Relaxed structures from a DFT study of the 1/2⟨111⟩ edge dislocation in Nb (Im-3m)

They can include metastable forms and reference structures, such as a clean host or a free molecule. Learned potentials proposed many of the starting structures, and made any amorphous part.

A clean dipole's atoms and cell (Nb609), relaxed in PBEsol:
609
Lattice="41.1489 0 0 0.5275 32.4353 -2.6723 0 0 8.0168" pbc="T T T"
Nb 4.068 16.539 -1.353
Nb 36.892 20.899 -1.353
Nb 39.602 21.046 -1.357
Nb 1.21 21.16 -1.357
Nb 4.005 21.241 -1.351
Nb 27.155 25.327 -1.424
Nb 24.08 25.534 -1.392
Nb 21.138 25.665 -1.374
Nb 18.249 25.765 -1.351
Nb 27.346 29.792 -1.358
Nb 24.394 29.931 -1.367
Nb 21.411 30.096 -1.366
Nb 18.428 30.248 -1.355
Nb 39.787 16.232 -1.338
Nb 17.865 16.279 -1.33
Nb 1.34 16.397 -1.347
Nb 15.16 16.439 -1.311
Nb 6.841 16.627 -1.341
Nb 9.638 16.639 -1.318
Nb 12.42 16.57 -1.303
Nb 28.822 20.419 -1.346
Nb 26.108 20.549 -1.344
Nb 31.538 20.505 -1.344
Nb 34.218 20.714 -1.343
Nb 23.436 20.77 -1.338
Nb 20.758 20.948 -1.321
Nb 18.04 21.088 -1.311
Nb 15.276 21.192 -1.303
Nb 6.826 21.283 -1.336
Nb 9.655 21.29 -1.316
Nb 12.477 21.26 -1.303
Nb 30.407 25.299 -1.269
Nb 33.508 25.484 -1.281
Nb 36.465 25.621 -1.296
Nb 39.365 25.723 -1.314
Nb 1.096 25.804 -1.322
Nb 15.377 25.84 -1.339
Nb 3.964 25.864 -1.322
Nb 6.82 25.899 -1.322
Nb 9.671 25.908 -1.326
Nb 12.52 25.888 -1.331
Nb 30.268 29.77 -1.322
Nb 33.21 29.885 -1.309
Nb 36.188 30.039 -1.308
Nb 39.172 30.187 -1.314
Nb 0.989 30.316 -1.321
Nb 3.92 30.424 -1.321
Nb 15.475 30.377 -1.347
Nb 6.813 30.498 -1.323
Nb 9.685 30.518 -1.332
Nb 12.564 30.472 -1.342
Nb 6.152 9.514 -0.119
Nb 27.996 22.824 -0.101
Nb 25.434 23.048 -0.09
Nb 23.281 27.774 -0.052
Nb 39.554 0.011 -0.001
Nb 16.001 0.132 0.007
Nb 1.381 0.153 -0.005
Nb 4.333 0.285 -0.003
Nb 13.043 0.273 0.008
Nb 7.242 0.363 0.002
Nb 10.13 0.359 0.005
Nb 24.969 4.245 0.005
Nb 27.833 4.213 -0.005
Nb 30.688 4.22 -0.015
Nb 22.082 4.315 0.015
Nb 33.558 4.266 -0.019
Nb 36.452 4.343 -0.022
Nb 19.164 4.419 0.03
Nb 39.376 4.444 -0.031
Nb 1.189 4.578 -0.045
Nb 16.206 4.558 0.047
Nb 4.189 4.749 -0.047
Nb 7.2 4.896 -0.022
Nb 10.195 4.891 0.024
Nb 25.005 8.849 -0.02
Nb 27.846 8.826 -0.016
Nb 30.689 8.829 -0.008
Nb 22.176 8.902 -0.016
Nb 33.532 8.858 -0.001
Nb 36.366 8.917 0.002
Nb 19.365 8.98 -0.006
Nb 39.183 8.997 0.001
Nb 0.821 9.106 -0.014
Nb 16.582 9.091 0.015
Nb 3.544 9.259 -0.044
Nb 8.705 9.6 0.003
Nb 25.071 13.511 -0.042
Nb 27.868 13.461 -0.026
Nb 30.681 13.462 0.003
Nb 33.477 13.516 0.02
Nb 22.308 13.614 -0.038
Nb 36.241 13.622 0.023
Nb 19.584 13.753 -0.026
Nb 38.967 13.764 0.02
Nb 0.514 13.931 0.015
Nb 16.889 13.92 -0.011
Nb 3.204 14.106 0.004
Nb 14.201 14.096 0.007
Nb 5.922 14.262 -0.007
Nb 8.703 14.315 0.008
Nb 11.484 14.255 0.024
Nb 27.88 18.123 -0.019
Nb 30.676 18.125 0.002
Nb 25.127 18.234 -0.021
Nb 33.42 18.244 0.001
Nb 22.43 18.41 0.001
Nb 36.117 18.418 -0.013
Nb 19.742 18.582 0.016
Nb 38.806 18.59 -0.019
Nb 0.369 18.744 -0.023
Nb 17.036 18.739 0.03
Nb 3.116 18.867 -0.024
Nb 5.899 18.946 -0.014
Nb 11.516 18.944 0.037
Nb 14.295 18.863 0.04
Nb 8.708 18.97 0.012
Nb 22.768 23.258 -0.035
Nb 35.782 23.26 0.025
Nb 20.012 23.389 -0.004
Nb 38.547 23.384 0.002
Nb 3.032 23.544 -0.002
Nb 17.214 23.484 0.01
Nb 41.353 23.476 -0.003
Nb 5.872 23.587 0.004
Nb 8.716 23.601 0.012
Nb 11.559 23.59 0.019
Nb 14.394 23.551 0.019
Nb 29.294 27.512 0.001
Nb 26.295 27.588 -0.042
Nb 32.295 27.598 0.042
Nb 35.309 27.777 0.049
Nb 20.299 27.934 -0.039
Nb 38.287 27.926 0.037
Nb 41.226 28.041 0.025
Nb 2.984 28.129 0.02
Nb 14.457 28.146 -0.01
Nb 17.36 28.057 -0.022
Nb 5.864 28.189 0.017
Nb 8.723 28.215 0.01
Nb 11.581 28.2 -0.001
Nb 26.405 32.096 -0.006
Nb 29.299 32.052 -0.003
Nb 32.194 32.097 0.001
Nb 23.471 32.213 -0.009
Nb 35.128 32.211 0.006
Nb 20.501 32.362 -0.004
Nb 38.095 32.351 0.003
Nb 13.205 4.737 0.051
Nb 13.861 9.247 0.051
Nb 11.256 9.509 0.128
Nb 30.532 22.829 0.109
Nb 33.101 23.07 0.069
Nb 26.863 1.92 1.337
Nb 29.735 1.911 1.327
Nb 23.972 1.991 1.345
Nb 32.615 1.964 1.321
Nb 35.528 2.058 1.322
Nb 38.48 2.179 1.318
Nb 0.31 2.32 1.31
Nb 3.295 2.474 1.309
Nb 6.255 2.616 1.314
Nb 9.18 2.665 1.344
Nb 26.888 6.523 1.328
Nb 29.738 6.519 1.323
Nb 32.591 6.543 1.322
Nb 21.174 6.616 1.343
Nb 24.037 6.556 1.334
Nb 35.453 6.592 1.322
Nb 38.328 6.664 1.318
Nb 41.214 6.756 1.303
Nb 2.993 6.874 1.289
Nb 6.029 7.063 1.257
Nb 26.915 11.145 1.308
Nb 29.743 11.135 1.326
Nb 24.101 11.191 1.301
Nb 32.57 11.161 1.345
Nb 21.316 11.276 1.305
Nb 18.571 11.396 1.314
Nb 2.421 11.624 1.346
Nb 15.875 11.552 1.327
Nb 5.09 11.836 1.34
Nb 13.205 11.752 1.343
Nb 7.796 11.995 1.341
Nb 10.511 11.953 1.344
Nb 26.948 15.808 1.308
Nb 29.743 15.782 1.33
Nb 32.531 15.838 1.349
Nb 24.182 15.908 1.303
Nb 35.278 15.962 1.349
Nb 21.461 16.055 1.317
Nb 37.989 16.119 1.34
Nb 18.763 16.222 1.336
Nb 40.686 16.288 1.332
Nb 2.245 16.448 1.323
Nb 4.988 16.576 1.321
Nb 7.773 16.641 1.338
Nb 29.728 20.423 1.33
Nb 27.013 20.49 1.328
Nb 32.438 20.566 1.33
Nb 24.324 20.699 1.329
Nb 35.107 20.781 1.326
Nb 21.653 20.893 1.346
Nb 37.789 20.951 1.317
Nb 40.516 21.088 1.315
Nb 2.138 21.191 1.316
Nb 4.943 21.259 1.325
Nb 7.769 21.29 1.343
Nb 28.204 25.297 1.28
Nb 25.081 25.473 1.272
Nb 22.112 25.626 1.292
Nb 19.21 25.734 1.314
Nb 2.054 25.826 1.35
Nb 16.333 25.818 1.33
Nb 7.771 25.905 1.35
Nb 10.621 25.905 1.345
Nb 13.471 25.875 1.338
Nb 28.32 29.765 1.324
Nb 25.382 29.88 1.306
Nb 22.406 30.042 1.304
Nb 19.42 30.2 1.313
Nb 16.455 30.337 1.323
Nb 13.53 30.444 1.328
Nb 7.771 30.512 1.346
Nb 10.643 30.51 1.337
Nb 21.042 2.102 1.35
Nb 18.073 2.243 1.361
Nb 15.087 2.402 1.368
Nb 12.114 2.562 1.366
Nb 18.295 6.702 1.36
Nb 15.388 6.814 1.382
Nb 12.407 6.976 1.404
Nb 9.26 7.131 1.372
Nb 35.378 11.225 1.355
Nb 38.153 11.324 1.357
Nb 40.885 11.457 1.355
Nb 16.064 16.388 1.356
Nb 13.339 16.532 1.369
Nb 10.569 16.624 1.361
Nb 18.952 21.045 1.359
Nb 13.413 21.241 1.371
Nb 16.202 21.161 1.368
Nb 10.597 21.284 1.362
Nb 31.449 25.341 1.418
Nb 34.503 25.536 1.385
Nb 37.437 25.658 1.371
Nb 40.326 25.752 1.355
Nb 4.917 25.878 1.35
Nb 31.244 29.798 1.357
Nb 34.2 29.935 1.364
Nb 37.183 30.089 1.363
Nb 40.164 30.232 1.355
Nb 1.971 30.355 1.351
Nb 4.888 30.453 1.352
Nb 37.423 4.374 2.648
Nb 40.358 4.485 2.636
Nb 2.183 4.631 2.624
Nb 5.196 4.81 2.629
Nb 1.739 9.15 2.649
Nb 4.431 9.329 2.611
Nb 7.005 9.583 2.553
Nb 26 13.488 2.633
Nb 23.225 13.575 2.631
Nb 20.488 13.703 2.642
Nb 26.037 18.185 2.647
Nb 1.28 18.789 2.648
Nb 28.842 22.825 2.641
Nb 26.286 22.947 2.551
Nb 23.667 23.2 2.625
Nb 27.296 27.544 2.643
Nb 24.285 27.71 2.621
Nb 21.289 27.885 2.627
Nb 18.335 28.02 2.645
Nb 16.993 0.081 2.677
Nb 40.548 0.059 2.67
Nb 2.368 0.199 2.667
Nb 14.025 0.229 2.681
Nb 5.307 0.319 2.671
Nb 11.097 0.338 2.678
Nb 8.205 0.373 2.676
Nb 25.926 4.23 2.674
Nb 28.784 4.211 2.663
Nb 31.643 4.231 2.655
Nb 23.047 4.288 2.683
Nb 34.52 4.288 2.652
Nb 20.14 4.381 2.696
Nb 17.196 4.507 2.713
Nb 14.21 4.672 2.725
Nb 8.199 4.912 2.666
Nb 11.196 4.854 2.711
Nb 25.951 8.838 2.653
Nb 28.794 8.824 2.659
Nb 31.638 8.835 2.667
Nb 23.117 8.881 2.654
Nb 34.478 8.875 2.673
Nb 37.308 8.941 2.675
Nb 17.505 9.05 2.678
Nb 20.299 8.951 2.662
Nb 40.116 9.03 2.671
Nb 14.756 9.186 2.71
Nb 28.805 13.456 2.656
Nb 31.616 13.474 2.683
Nb 34.403 13.547 2.694
Nb 37.154 13.666 2.694
Nb 39.869 13.817 2.691
Nb 17.785 13.863 2.656
Nb 1.411 13.988 2.685
Nb 15.098 14.036 2.672
Nb 4.105 14.163 2.671
Nb 12.396 14.209 2.693
Nb 6.842 14.293 2.668
Nb 9.635 14.308 2.688
Nb 28.812 18.112 2.66
Nb 31.598 18.152 2.678
Nb 23.326 18.35 2.666
Nb 34.322 18.301 2.668
Nb 20.639 18.525 2.684
Nb 37.013 18.475 2.657
Nb 39.707 18.644 2.651
Nb 17.941 18.69 2.698
Nb 15.213 18.826 2.71
Nb 4.04 18.9 2.65
Nb 12.446 18.923 2.713
Nb 6.833 18.96 2.665
Nb 9.646 18.967 2.694
Nb 33.984 23.145 2.72
Nb 20.937 23.349 2.66
Nb 36.698 23.305 2.688
Nb 39.48 23.418 2.671
Nb 1.145 23.501 2.669
Nb 15.336 23.531 2.689
Nb 18.149 23.456 2.679
Nb 3.978 23.562 2.672
Nb 6.82 23.595 2.679
Nb 9.664 23.601 2.687
Nb 12.505 23.581 2.692
Nb 30.292 27.523 2.689
Nb 33.3 27.656 2.719
Nb 36.305 27.83 2.718
Nb 39.271 27.968 2.705
Nb 1.05 28.073 2.695
Nb 15.421 28.12 2.659
Nb 3.947 28.152 2.692
Nb 6.819 28.202 2.688
Nb 9.675 28.214 2.679
Nb 12.537 28.186 2.669
Nb 27.373 32.072 2.668
Nb 30.261 32.058 2.67
Nb 33.167 32.129 2.675
Nb 24.455 32.167 2.664
Nb 21.493 32.311 2.666
Nb 36.115 32.257 2.678
Nb 39.088 32.398 2.674
Nb 12.104 9.408 2.771
Nb 9.544 9.605 2.753
Nb 31.389 22.885 2.795
Nb 7.072 7.118 3.93
Nb 26.11 25.395 3.928
Nb 27.821 1.909 4.006
Nb 30.693 1.922 3.996
Nb 24.939 1.963 4.015
Nb 33.582 1.992 3.993
Nb 22.024 2.062 4.02
Nb 36.508 2.096 3.993
Nb 19.067 2.193 4.029
Nb 39.471 2.223 3.988
Nb 16.082 2.348 4.039
Nb 1.306 2.37 3.98
Nb 4.286 2.525 3.981
Nb 13.101 2.512 4.04
Nb 7.232 2.648 3.992
Nb 10.154 2.644 4.028
Nb 24.988 6.542 4.004
Nb 27.838 6.519 3.998
Nb 30.688 6.524 3.994
Nb 22.13 6.593 4.012
Nb 33.543 6.557 3.994
Nb 36.41 6.614 3.994
Nb 19.256 6.671 4.025
Nb 39.289 6.692 3.987
Nb 1.035 6.792 3.969
Nb 16.364 6.773 4.048
Nb 3.985 6.923 3.955
Nb 27.856 11.137 3.986
Nb 30.686 11.14 4.005
Nb 22.24 11.243 3.974
Nb 25.036 11.171 3.974
Nb 33.509 11.178 4.022
Nb 36.307 11.254 4.028
Nb 19.482 11.352 3.983
Nb 39.068 11.365 4.029
Nb 0.636 11.508 4.025
Nb 16.769 11.495 3.994
Nb 3.312 11.688 4.015
Nb 14.093 11.678 4.01
Nb 5.987 11.902 4.015
Nb 11.417 11.897 4.015
Nb 8.702 12.009 4.016
Nb 27.877 15.79 3.987
Nb 30.675 15.793 4.01
Nb 25.099 15.867 3.974
Nb 33.452 15.873 4.023
Nb 22.365 16.003 3.983
Nb 36.184 16.011 4.018
Nb 19.661 16.165 4.003
Nb 38.888 16.175 4.009
Nb 0.438 16.343 4.001
Nb 16.966 16.334 4.021
Nb 3.154 16.495 3.993
Nb 14.252 16.487 4.039
Nb 5.913 16.606 3.997
Nb 8.705 16.645 4.019
Nb 11.496 16.601 4.038
Nb 27.918 20.444 3.998
Nb 30.632 20.455 4.002
Nb 25.213 20.621 4
Nb 33.33 20.64 4.004
Nb 22.545 20.834 4.013
Nb 35.999 20.842 3.995
Nb 19.858 20.998 4.028
Nb 38.692 21 3.988
Nb 17.123 21.126 4.037
Nb 41.435 21.126 3.987
Nb 3.07 21.218 3.99
Nb 14.347 21.219 4.043
Nb 5.884 21.273 4.003
Nb 8.712 21.292 4.022
Nb 11.538 21.274 4.038
Nb 29.325 25.293 4.02
Nb 23.091 25.582 3.959
Nb 20.171 25.701 3.979
Nb 38.402 25.691 4.037
Nb 3.009 25.846 4.022
Nb 17.29 25.792 3.998
Nb 41.286 25.779 4.024
Nb 5.869 25.89 4.023
Nb 8.721 25.908 4.021
Nb 11.57 25.898 4.015
Nb 14.423 25.859 4.008
Nb 26.366 29.831 3.981
Nb 29.294 29.757 4.01
Nb 32.225 29.838 4.034
Nb 23.401 29.986 3.977
Nb 35.193 29.987 4.037
Nb 20.415 30.149 3.982
Nb 38.178 30.139 4.034
Nb 17.439 30.294 3.993
Nb 41.153 30.275 4.026
Nb 2.948 30.391 4.023
Nb 14.5 30.413 3.999
Nb 5.852 30.478 4.023
Nb 8.728 30.519 4.016
Nb 11.602 30.494 4.006
Nb 13.414 6.91 4.067
Nb 10.324 7.113 4.09
Nb 32.492 25.415 4.075
Nb 35.487 25.581 4.052
Nb 27.136 22.864 5.212
Nb 17.986 0.03 5.347
Nb 0.391 0.106 5.341
Nb 3.353 0.244 5.339
Nb 6.276 0.344 5.345
Nb 9.167 0.371 5.349
Nb 26.88 4.219 5.343
Nb 29.736 4.213 5.332
Nb 32.599 4.247 5.326
Nb 35.484 4.314 5.324
Nb 38.398 4.407 5.317
Nb 0.197 4.53 5.304
Nb 3.185 4.687 5.295
Nb 6.199 4.86 5.309
Nb 26.898 8.831 5.327
Nb 29.741 8.825 5.333
Nb 32.585 8.845 5.342
Nb 21.237 8.925 5.332
Nb 24.061 8.864 5.325
Nb 35.423 8.895 5.347
Nb 18.433 9.013 5.343
Nb 38.247 8.968 5.347
Nb 41.046 9.066 5.338
Nb 2.648 9.199 5.312
Nb 5.303 9.415 5.255
Nb 7.866 9.607 5.27
Nb 24.145 13.54 5.302
Nb 26.933 13.472 5.311
Nb 29.743 13.456 5.338
Nb 21.396 13.656 5.31
Nb 18.683 13.807 5.323
Nb 15.993 13.978 5.338
Nb 5.01 14.216 5.339
Nb 7.77 14.31 5.346
Nb 26.954 18.146 5.32
Nb 29.745 18.113 5.34
Nb 32.513 18.193 5.349
Nb 24.224 18.29 5.331
Nb 35.22 18.36 5.335
Nb 37.909 18.533 5.327
Nb 40.61 18.696 5.322
Nb 2.196 18.83 5.321
Nb 4.968 18.926 5.325
Nb 7.77 18.968 5.347
Nb 24.557 23.131 5.281
Nb 21.855 23.306 5.322
Nb 19.082 23.424 5.348
Nb 40.415 23.448 5.342
Nb 2.088 23.524 5.342
Nb 4.925 23.576 5.346
Nb 28.297 27.52 5.331
Nb 25.291 27.645 5.296
Nb 22.282 27.832 5.295
Nb 19.315 27.98 5.311
Nb 16.389 28.09 5.327
Nb 10.627 28.209 5.347
Nb 13.496 28.168 5.338
Nb 25.432 32.128 5.338
Nb 28.337 32.057 5.341
Nb 31.226 32.074 5.344
Nb 34.145 32.168 5.35
Nb 22.484 32.261 5.337
Nb 37.104 32.304 5.349
Nb 19.508 32.413 5.344
Nb 15.012 0.181 5.353
Nb 12.068 0.309 5.351
Nb 21.113 4.346 5.364
Nb 24.009 4.264 5.352
Nb 18.183 4.461 5.38
Nb 15.211 4.613 5.395
Nb 12.199 4.801 5.392
Nb 9.195 4.91 5.353
Nb 15.665 9.135 5.371
Nb 12.974 9.32 5.414
Nb 32.548 13.492 5.361
Nb 35.324 13.582 5.367
Nb 38.062 13.713 5.366
Nb 40.767 13.873 5.361
Nb 2.307 14.046 5.354
Nb 13.301 14.154 5.359
Nb 10.564 14.289 5.366
Nb 21.534 18.467 5.351
Nb 18.843 18.637 5.366
Nb 16.126 18.784 5.379
Nb 13.373 18.896 5.386
Nb 10.582 18.958 5.375
Nb 29.676 22.819 5.396
Nb 32.238 22.978 5.444
Nb 34.877 23.208 5.38
Nb 37.619 23.347 5.352
Nb 16.276 23.509 5.358
Nb 7.768 23.6 5.354
Nb 10.611 23.597 5.361
Nb 13.45 23.567 5.364
Nb 31.293 27.552 5.376
Nb 34.306 27.719 5.394
Nb 37.298 27.88 5.386
Nb 40.25 28.006 5.373
Nb 2.019 28.102 5.366
Nb 4.907 28.173 5.363
Nb 7.772 28.21 5.358
Nb 10.403 9.579 5.471
Nb 2.011 6.83 6.638
Nb 4.992 6.986 6.618
Nb 8.131 7.133 6.646
Nb 23.169 11.216 6.645
Nb 25.974 11.156 6.649
Nb 26.021 15.834 6.648
Nb 25.903 1.938 6.685
Nb 28.778 1.906 6.675
Nb 31.652 1.941 6.666
Nb 23.001 2.024 6.691
Nb 34.553 2.023 6.666
Nb 20.057 2.146 6.697
Nb 37.492 2.136 6.664
Nb 17.078 2.295 6.709
Nb 40.464 2.27 6.657
Nb 2.3 2.421 6.652
Nb 14.092 2.458 6.713
Nb 5.272 2.572 6.655
Nb 11.131 2.609 6.707
Nb 8.206 2.666 6.675
Nb 25.939 6.531 6.674
Nb 28.788 6.517 6.669
Nb 31.639 6.532 6.666
Nb 20.216 6.642 6.692
Nb 23.085 6.573 6.682
Nb 34.498 6.573 6.667
Nb 37.368 6.638 6.665
Nb 17.333 6.736 6.713
Nb 40.251 6.723 6.654
Nb 14.406 6.859 6.732
Nb 28.799 11.134 6.664
Nb 31.628 11.148 6.684
Nb 34.445 11.2 6.697
Nb 20.396 11.312 6.652
Nb 37.232 11.288 6.701
Nb 17.667 11.444 6.662
Nb 39.98 11.409 6.7
Nb 1.53 11.564 6.694
Nb 14.984 11.613 6.677
Nb 4.2 11.761 6.684
Nb 12.315 11.83 6.688
Nb 6.892 11.956 6.686
Nb 9.607 11.993 6.691
Nb 28.81 15.782 6.666
Nb 31.604 15.812 6.689
Nb 34.368 15.915 6.695
Nb 23.271 15.954 6.65
Nb 20.56 16.11 6.669
Nb 37.088 16.064 6.687
Nb 11.368 7.056 6.765
